Relaxed structures from a DFT study of the etch step (*Ge)2SiF2 + F(g) → (*Ge)SiF3 + *Ge• (F• breaking the Si-Ge back bond, from the Si side; once the site has reacted with 1 F2; Ge in place of three of the site's Si neighbours) on Si(100)-(2×1), with one F on each dimer atom

They can include metastable forms and reference structures, such as a clean host or a free molecule. Learned potentials proposed many of the starting structures, and made any amorphous part.

A slab (F11Ge3H16Si53, net moment 1 μB), relaxed in r2SCAN+rVV10 with the first 32 atoms held:
83
Lattice="10.8715 0 0 0 10.8715 0 0 0 25" pbc="T T F"
H 0.806 0.806 6.004
H 6.24 0.804 6
H 1.912 1.912 6.004
H 7.35 1.914 6
H 3.523 3.523 6.004
H 8.957 3.522 6
H 4.63 4.63 6.004
H 10.068 4.632 6
H 0.804 6.24 6
H 6.241 6.241 6.004
H 1.914 7.35 6
H 7.348 7.348 6.004
H 3.522 8.957 6
H 8.959 8.959 6.004
H 4.632 10.068 6
H 10.066 10.066 6.004
Si 0 0 6.927
Si 5.436 0 6.927
Si 2.718 2.718 6.927
Si 8.154 2.718 6.927
Si 0 5.436 6.927
Si 5.436 5.436 6.927
Si 2.718 8.154 6.927
Si 8.154 8.154 6.927
Si 4.077 1.359 8.286
Si 9.513 1.359 8.286
Si 1.359 4.077 8.286
Si 6.795 4.077 8.286
Si 4.077 6.795 8.286
Si 9.513 6.795 8.286
Si 1.359 9.513 8.286
Si 6.795 9.513 8.286
Si 8.134 0.016 9.647
Si -0.001 2.731 9.641
Si 5.456 2.688 9.64
Si 8.172 5.419 9.631
Si 2.696 5.453 9.647
Si 0.015 8.132 9.643
Si 5.417 8.165 9.636
Si 2.725 0.01 9.656
Si 4.092 4.076 10.926
Si 6.805 6.798 10.927
Si 9.514 9.513 10.938
Si 1.378 1.41 10.996
Si 9.519 4.07 11.029
Si 4.063 9.5 11.036
Si 6.783 1.346 11.075
Si 1.341 6.782 11.069
Si 5.456 5.412 12.241
Si 0.003 0.003 12.268
Si 2.778 2.778 12.345
Si 8.143 8.159 12.274
Si 8.187 2.708 12.42
Si 10.825 5.431 12.446
Si 2.698 8.158 12.43
Si 5.418 10.822 12.446
Si 3.974 1.312 13.722
Si 9.513 1.252 13.724
Si 6.844 4.18 13.664
Ge 4.165 6.761 13.689
Si 9.444 6.852 13.735
Si 1.288 9.538 13.722
Ge 1.348 4.032 13.819
Si 6.821 9.433 13.754
Si 0.425 2.112 14.945
Ge 5.464 2.72 14.923
Si 10.35 8.656 14.927
Si 2.173 0.442 14.963
Si 7.671 5.945 14.975
Si 5.946 7.63 14.992
Si 8.625 10.338 14.954
F 6.561 1.653 15.769
Si 1.568 5.249 15.849
F 2.154 6.721 15.799
F 4.654 3.609 16.175
F 0.035 5.439 16.198
F 10.714 8.324 16.448
F 2.584 0.062 16.459
F 0.055 2.503 16.454
F 8.035 5.499 16.463
F 5.541 8.034 16.481
F 8.362 10.637 16.498
F 2.249 4.493 17.035

A slab (F11Ge3H16Si53, net moment 1 μB), relaxed in r2SCAN+rVV10 with the first 32 atoms held:
83
Lattice="10.8715 0 0 0 10.8715 0 0 0 25" pbc="T T F"
H 0.806 0.806 6.004
H 6.24 0.804 6
H 1.912 1.912 6.004
H 7.35 1.914 6
H 3.523 3.523 6.004
H 8.957 3.522 6
H 4.63 4.63 6.004
H 10.068 4.632 6
H 0.804 6.24 6
H 6.241 6.241 6.004
H 1.914 7.35 6
H 7.348 7.348 6.004
H 3.522 8.957 6
H 8.959 8.959 6.004
H 4.632 10.068 6
H 10.066 10.066 6.004
Si 0 0 6.927
Si 5.436 0 6.927
Si 2.718 2.718 6.927
Si 8.154 2.718 6.927
Si 0 5.436 6.927
Si 5.436 5.436 6.927
Si 2.718 8.154 6.927
Si 8.154 8.154 6.927
Si 4.077 1.359 8.286
Si 9.513 1.359 8.286
Si 1.359 4.077 8.286
Si 6.795 4.077 8.286
Si 4.077 6.795 8.286
Si 9.513 6.795 8.286
Si 1.359 9.513 8.286
Si 6.795 9.513 8.286
Si 5.461 2.692 9.641
Si 10.866 2.722 9.644
Si 8.155 5.422 9.634
Si 2.694 5.469 9.649
Si 0.013 8.142 9.635
Si 5.415 8.164 9.646
Si 2.741 10.857 9.632
Si 8.136 0.025 9.66
Si 4.086 4.079 10.917
Si 1.393 1.349 10.961
Si 9.502 4.07 11.02
Si 6.774 6.777 10.953
Si 4.074 9.524 11.048
Si 9.52 9.5 10.957
Si 6.784 1.359 11.09
Si 1.348 6.823 11.066
Si 10.866 0.02 12.267
Si 2.758 2.74 12.267
Si 5.414 5.402 12.289
Si 8.131 8.145 12.266
Si 8.183 2.721 12.442
Si 10.817 5.456 12.389
Si 2.679 8.231 12.439
Si 5.422 10.845 12.472
Si 9.554 1.275 13.743
Si 3.965 1.369 13.726
Ge 1.338 4.024 13.678
Si 6.836 4.199 13.718
Ge 4.122 6.796 13.745
Si 9.471 6.869 13.706
Si 6.862 9.457 13.748
Si 1.667 9.3 14.34
Si 0.422 2.243 14.95
Si 8.686 10.334 14.943
Si 2.171 0.619 15.044
Ge 5.589 2.601 14.986
Si 2.645 5.443 15.024
Si 7.703 5.986 14.969
Si 5.969 7.677 14.985
Si 10.369 8.615 14.993
F 6.823 1.341 15.151
F 2.663 8.661 15.48
F 1.586 6.286 15.854
F 3.494 4.596 16.065
F 0.016 2.706 16.424
F 8.109 5.55 16.451
F 5.583 8.05 16.487
F 10.449 8.183 16.534
F 8.427 10.61 16.493
F 2.621 0.486 16.573
F 5.336 2.884 16.66

A slab (F11Ge3H16Si53), relaxed in r2SCAN+rVV10 with the first 32 atoms held:
83
Lattice="10.8715 0 0 0 10.8715 0 0 0 25" pbc="T T F"
H 0.806 0.806 6.004
H 6.24 0.804 6
H 1.912 1.912 6.004
H 7.35 1.914 6
H 3.523 3.523 6.004
H 8.957 3.522 6
H 4.63 4.63 6.004
H 10.068 4.632 6
H 0.804 6.24 6
H 6.241 6.241 6.004
H 1.914 7.35 6
H 7.348 7.348 6.004
H 3.522 8.957 6
H 8.959 8.959 6.004
H 4.632 10.068 6
H 10.066 10.066 6.004
Si 0 0 6.927
Si 5.436 0 6.927
Si 2.718 2.718 6.927
Si 8.154 2.718 6.927
Si 0 5.436 6.927
Si 5.436 5.436 6.927
Si 2.718 8.154 6.927
Si 8.154 8.154 6.927
Si 4.077 1.359 8.286
Si 9.513 1.359 8.286
Si 1.359 4.077 8.286
Si 6.795 4.077 8.286
Si 4.077 6.795 8.286
Si 9.513 6.795 8.286
Si 1.359 9.513 8.286
Si 6.795 9.513 8.286
Si 8.133 0.017 9.648
Si -0.001 2.731 9.642
Si 5.455 2.69 9.64
Si 8.172 5.417 9.631
Si 2.695 5.454 9.649
Si 0.014 8.134 9.643
Si 5.417 8.164 9.637
Si 2.725 0.007 9.658
Si 4.099 4.085 10.927
Si 6.804 6.796 10.926
Si 9.515 9.516 10.939
Si 1.379 1.409 10.997
Si 9.518 4.069 11.029
Si 4.06 9.494 11.04
Si 6.781 1.347 11.075
Si 1.345 6.79 11.069
Si 0.004 0.004 12.274
Si 2.786 2.779 12.34
Si 5.447 5.43 12.254
Si 8.142 8.157 12.269
Si 8.183 2.711 12.424
Si 10.824 5.438 12.441
Si 2.713 8.141 12.45
Si 5.414 10.821 12.443
Si 3.974 1.312 13.724
Si 9.51 1.256 13.728
Si 6.837 4.184 13.665
Ge 4.113 6.696 13.743
Si 9.439 6.85 13.736
Si 6.811 9.422 13.743
Si 1.288 9.53 13.723
Ge 1.362 4.048 13.804
Si 0.434 2.111 14.947
Ge 5.479 2.704 14.927
Si 10.343 8.655 14.929
Si 2.174 0.435 14.964
Si 7.663 5.945 14.979
Si 5.923 7.612 14.985
Si 8.617 10.33 14.955
F 6.607 1.608 15.698
Si 1.564 5.279 15.833
F 2.046 6.788 15.798
F 4.72 3.531 16.247
F 0.029 5.38 16.208
F 2.587 0.06 16.46
F 0.085 2.506 16.458
F 8.035 5.5 16.465
F 5.547 8.048 16.474
F 10.684 8.327 16.457
F 8.355 10.617 16.5
F 2.317 4.551 16.993

A slab (F11Ge3H16Si53, net moment 1 μB), relaxed in r2SCAN+rVV10 with the first 32 atoms held:
83
Lattice="10.8715 0 0 0 10.8715 0 0 0 25" pbc="T T F"
H 0.806 0.806 6.004
H 6.24 0.804 6
H 1.912 1.912 6.004
H 7.35 1.914 6
H 3.523 3.523 6.004
H 8.957 3.522 6
H 4.63 4.63 6.004
H 10.068 4.632 6
H 0.804 6.24 6
H 6.241 6.241 6.004
H 1.914 7.35 6
H 7.348 7.348 6.004
H 3.522 8.957 6
H 8.959 8.959 6.004
H 4.632 10.068 6
H 10.066 10.066 6.004
Si 0 0 6.927
Si 5.436 0 6.927
Si 2.718 2.718 6.927
Si 8.154 2.718 6.927
Si 0 5.436 6.927
Si 5.436 5.436 6.927
Si 2.718 8.154 6.927
Si 8.154 8.154 6.927
Si 4.077 1.359 8.286
Si 9.513 1.359 8.286
Si 1.359 4.077 8.286
Si 6.795 4.077 8.286
Si 4.077 6.795 8.286
Si 9.513 6.795 8.286
Si 1.359 9.513 8.286
Si 6.795 9.513 8.286
Si 8.134 0.016 9.646
Si -0.001 2.731 9.641
Si 5.456 2.688 9.64
Si 8.172 5.419 9.631
Si 2.696 5.453 9.648
Si 0.015 8.132 9.643
Si 5.417 8.165 9.636
Si 2.725 0.01 9.656
Si 4.091 4.076 10.926
Si 6.804 6.798 10.927
Si 9.514 9.513 10.937
Si 1.378 1.41 10.996
Si 9.52 4.071 11.029
Si 4.063 9.501 11.036
Si 6.782 1.346 11.074
Si 1.341 6.782 11.069
Si 5.456 5.412 12.24
Si 0.003 0.002 12.267
Si 2.778 2.778 12.345
Si 8.143 8.159 12.273
Si 8.187 2.708 12.418
Si 10.826 5.431 12.448
Si 2.698 8.158 12.43
Si 5.418 10.822 12.446
Si 3.974 1.312 13.723
Si 9.513 1.252 13.722
Si 6.845 4.18 13.663
Ge 4.164 6.76 13.689
Si 9.444 6.852 13.736
Si 1.288 9.539 13.722
Ge 1.349 4.032 13.822
Si 6.821 9.432 13.754
Si 0.423 2.111 14.945
Ge 5.456 2.729 14.922
Si 10.35 8.657 14.927
Si 2.172 0.443 14.964
Si 7.671 5.945 14.975
Si 5.945 7.63 14.991
Si 8.625 10.338 14.953
F 6.539 1.676 15.801
F 2.174 6.704 15.821
Si 1.568 5.241 15.857
F 4.627 3.641 16.145
F 0.034 5.448 16.191
F 10.718 8.325 16.448
F 2.583 0.062 16.46
F 0.048 2.501 16.453
F 8.034 5.499 16.463
F 5.54 8.033 16.481
F 8.357 10.642 16.495
F 2.224 4.469 17.047

A slab (F11Ge3H16Si53), relaxed in r2SCAN+rVV10 with the first 32 atoms held:
83
Lattice="10.8715 0 0 0 10.8715 0 0 0 25" pbc="T T F"
H 0.806 0.806 6.004
H 6.24 0.804 6
H 1.912 1.912 6.004
H 7.35 1.914 6
H 3.523 3.523 6.004
H 8.957 3.522 6
H 4.63 4.63 6.004
H 10.068 4.632 6
H 0.804 6.24 6
H 6.241 6.241 6.004
H 1.914 7.35 6
H 7.348 7.348 6.004
H 3.522 8.957 6
H 8.959 8.959 6.004
H 4.632 10.068 6
H 10.066 10.066 6.004
Si 0 0 6.927
Si 5.436 0 6.927
Si 2.718 2.718 6.927
Si 8.154 2.718 6.927
Si 0 5.436 6.927
Si 5.436 5.436 6.927
Si 2.718 8.154 6.927
Si 8.154 8.154 6.927
Si 4.077 1.359 8.286
Si 9.513 1.359 8.286
Si 1.359 4.077 8.286
Si 6.795 4.077 8.286
Si 4.077 6.795 8.286
Si 9.513 6.795 8.286
Si 1.359 9.513 8.286
Si 6.795 9.513 8.286
Si 8.137 0.02 9.648
Si 5.464 2.698 9.64
Si 10.861 2.737 9.637
Si 2.7 5.458 9.649
Si 0.019 8.139 9.643
Si 5.422 8.154 9.642
Si 2.737 10.853 9.631
Si 8.147 5.429 9.658
Si 1.358 1.35 10.926
Si 4.069 4.054 10.927
Si 9.509 9.51 10.939
Si 9.532 4.094 11.04
Si 6.745 6.775 10.997
Si 4.085 9.508 11.029
Si 6.806 1.372 11.075
Si 1.364 6.809 11.068
Si 10.868 0.011 12.269
Si 2.724 2.706 12.254
Si 5.375 5.368 12.34
Si 8.149 8.15 12.274
Si 8.204 2.739 12.443
Si 2.715 8.202 12.44
Si 5.442 10.842 12.424
Si 0.013 5.441 12.45
Si 3.97 1.317 13.665
Si 9.604 1.343 13.743
Ge 1.458 4.041 13.743
Si 6.842 4.18 13.724
Si 9.495 6.867 13.724
Si 6.897 9.515 13.729
Si 1.303 9.587 13.736
Ge 4.105 6.792 13.803
Ge 5.452 2.673 14.927
Si 6.042 7.718 14.948
Si 10.37 8.683 14.929
Si 2.208 0.491 14.979
Si 0.541 2.231 14.985
Si 7.719 5.98 14.963
Si 8.695 10.409 14.955
F 6.55 1.544 15.693
F 1.354 6.117 15.781
Si 2.866 6.586 15.827
F 2.773 8.121 16.208
F 4.63 3.431 16.25
F 2.654 0.119 16.465
F 0.106 2.607 16.474
F 8.094 5.566 16.46
F 5.647 8.066 16.46
F 10.698 8.344 16.457
F 8.409 10.67 16.5
F 3.582 5.824 16.988

A slab (F11Ge3H16Si53, net moment 1 μB), relaxed in r2SCAN+rVV10 with the first 32 atoms held:
83
Lattice="10.8715 0 0 0 10.8715 0 0 0 25" pbc="T T F"
H 0.806 0.806 6.004
H 6.24 0.804 6
H 1.912 1.912 6.004
H 7.35 1.914 6
H 3.523 3.523 6.004
H 8.957 3.522 6
H 4.63 4.63 6.004
H 10.068 4.632 6
H 0.804 6.24 6
H 6.241 6.241 6.004
H 1.914 7.35 6
H 7.348 7.348 6.004
H 3.522 8.957 6
H 8.959 8.959 6.004
H 4.632 10.068 6
H 10.066 10.066 6.004
Si 0 0 6.927
Si 5.436 0 6.927
Si 2.718 2.718 6.927
Si 8.154 2.718 6.927
Si 0 5.436 6.927
Si 5.436 5.436 6.927
Si 2.718 8.154 6.927
Si 8.154 8.154 6.927
Si 4.077 1.359 8.286
Si 9.513 1.359 8.286
Si 1.359 4.077 8.286
Si 6.795 4.077 8.286
Si 4.077 6.795 8.286
Si 9.513 6.795 8.286
Si 1.359 9.513 8.286
Si 6.795 9.513 8.286
Si 8.137 0.02 9.646
Si 5.465 2.698 9.64
Si 10.86 2.737 9.636
Si 2.701 5.458 9.648
Si 0.021 8.139 9.643
Si 5.422 8.155 9.641
Si 2.736 10.853 9.632
Si 8.144 5.43 9.657
Si 1.355 1.349 10.927
Si 4.077 4.061 10.926
Si 9.511 9.51 10.937
Si 9.524 4.091 11.036
Si 6.743 6.776 10.997
Si 4.083 9.505 11.029
Si 6.807 1.371 11.074
Si 1.371 6.812 11.069
Si 2.74 2.698 12.242
Si 10.866 0.01 12.272
Si 5.375 5.375 12.346
Si 8.151 8.151 12.268
Si 8.203 2.735 12.445
Si 10.867 5.456 12.431
Si 2.722 8.2 12.448
Si 5.446 10.837 12.419
Si 3.975 1.308 13.662
Ge 1.395 3.992 13.692
Si 6.841 4.179 13.723
Si 9.486 6.867 13.723
Si 6.902 9.513 13.724
Si 1.301 9.582 13.736
Si 9.594 1.334 13.753
Ge 4.121 6.804 13.821
Ge 5.424 2.698 14.923
Si 6.042 7.73 14.945
Si 10.369 8.677 14.928
Si 2.21 0.484 14.974
Si 0.525 2.21 14.991
Si 7.711 5.982 14.964
Si 8.688 10.403 14.953
F 6.474 1.616 15.805
F 1.444 5.986 15.818
Si 2.91 6.586 15.856
F 4.507 3.527 16.143
F 2.708 8.12 16.191
F 10.701 8.311 16.449
F 2.655 0.121 16.462
F 0.12 2.608 16.482
F 8.09 5.571 16.46
F 5.651 8.102 16.453
F 8.385 10.672 16.495
F 3.679 5.925 17.046

A slab (F11Ge3H16Si53, net moment 1 μB), relaxed in r2SCAN+rVV10 with the first 32 atoms held:
83
Lattice="10.8715 0 0 0 10.8715 0 0 0 25" pbc="T T F"
H 0.806 0.806 6.004
H 6.24 0.804 6
H 1.912 1.912 6.004
H 7.35 1.914 6
H 3.523 3.523 6.004
H 8.958 3.522 6
H 4.63 4.63 6.004
H 10.068 4.632 6
H 0.804 6.24 6
H 6.241 6.241 6.004
H 7.348 7.348 6.004
H 1.914 7.35 6
H 3.522 8.958 6
H 8.959 8.959 6.004
H 4.632 10.068 6
H 10.066 10.066 6.004
Si 0 0 6.927
Si 5.436 0 6.927
Si 2.718 2.718 6.927
Si 8.154 2.718 6.927
Si 0 5.436 6.927
Si 5.436 5.436 6.927
Si 2.718 8.154 6.927
Si 8.154 8.154 6.927
Si 4.077 1.359 8.286
Si 9.513 1.359 8.286
Si 1.359 4.077 8.286
Si 6.795 4.077 8.286
Si 4.077 6.795 8.286
Si 9.513 6.795 8.286
Si 1.359 9.513 8.286
Si 6.795 9.513 8.286
Si 8.133 0.016 9.645
Si 5.452 2.691 9.64
Si 10.87 2.734 9.642
Si 8.174 5.419 9.633
Si 0.017 8.128 9.64
Si 5.417 8.167 9.638
Si 2.725 0.011 9.654
Si 2.697 5.452 9.65
Si 4.089 4.073 10.934
Si 6.801 6.795 10.929
Si 9.512 9.506 10.929
Si 1.379 1.409 10.992
Si 9.527 4.078 11.035
Si 4.061 9.507 11.038
Si 6.779 1.347 11.07
Si 1.342 6.782 11.072
Si 5.454 5.412 12.248
Si 8.146 8.154 12.27
Si 0.004 10.865 12.25
Si 8.186 2.708 12.406
Si 2.771 2.773 12.353
Si 2.698 8.162 12.43
Si 10.836 5.435 12.464
Si 5.418 10.828 12.451
Si 9.511 1.244 13.691
Si 3.975 1.315 13.738
Si 6.855 4.174 13.662
Ge 4.148 6.755 13.694
Si 9.447 6.858 13.743
Si 6.815 9.422 13.745
Si 1.285 9.544 13.719
Ge 1.357 4.032 13.84
Si 0.399 2.109 14.934
Ge 5.358 2.844 14.928
Si 10.349 8.666 14.934
Si 8.614 10.344 14.933
Si 2.16 0.45 14.968
Si 7.67 5.946 14.972
Si 5.936 7.623 14.986
F 4.341 4.004 15.767
Si 1.649 5.13 15.933
F 2.461 6.48 16.05
F 6.21 2.019 16.192
F 0.136 5.538 16.182
F 10.83 2.475 16.429
F 8.286 10.724 16.448
F 2.559 0.064 16.465
F 8.04 5.501 16.458
F 5.546 8.031 16.479
F 10.741 8.346 16.451
F 2.073 4.191 17.111
